Relaxed structures: Ag6TeO6

In Ag6TeO6, every Te atom was replaced by S or Se. Each began in the structure of Ag6TeO6, and the atoms and the lattice relaxed within its symmetry.

Ag6TeO6 (R-3), relaxed in r2SCAN (VASP):
{"group": "R-3", "cell": {"a": 10.267, "c": 6.102}, "sites": [["Ag", "18f", 0.0561, 0.5786, 0.2937], ["O", "18f", 0.087, 0.9106, 0.1899], ["Te", "3a", 0, 0, 0]]}

Ag6SO6 (R-3), relaxed in PBEsol (VASP):
{"group": "R-3", "cell": {"a": 9.462, "c": 6.468}, "sites": [["Ag", "18f", 0.0653, 0.5833, 0.3105], ["O", "18f", 0.0742, 0.9063, 0.1565], ["S", "3a", 0, 0, 0]]}

Ag6SeO6 (R-3), relaxed in PBEsol (VASP):
{"group": "R-3", "cell": {"a": 9.823, "c": 6.252}, "sites": [["Ag", "18f", 0.0597, 0.581, 0.3026], ["O", "18f", 0.0815, 0.9065, 0.1771], ["Se", "3a", 0, 0, 0]]}

Ag6SeO6 (R-3), held on the lattice of Ag6TeO6, relaxed in r2SCAN (VASP):
{"group": "R-3", "cell": {"a": 10.263, "c": 6.105}, "sites": [["Ag", "18f", 0.0547, 0.5745, 0.2973], ["O", "18f", 0.0811, 0.168, 0.1796], ["Se", "3a", 0, 0, 0]]}

Ag6SeO6 (R-3), held on the lattice of Ag6TeO6, relaxed in PBEsol (VASP):
{"group": "R-3", "cell": {"a": 10.276, "c": 5.989}, "sites": [["Ag", "18f", 0.0502, 0.5748, 0.2939], ["O", "18f", 0.0764, 0.1689, 0.1868], ["Se", "3a", 0, 0, 0]]}
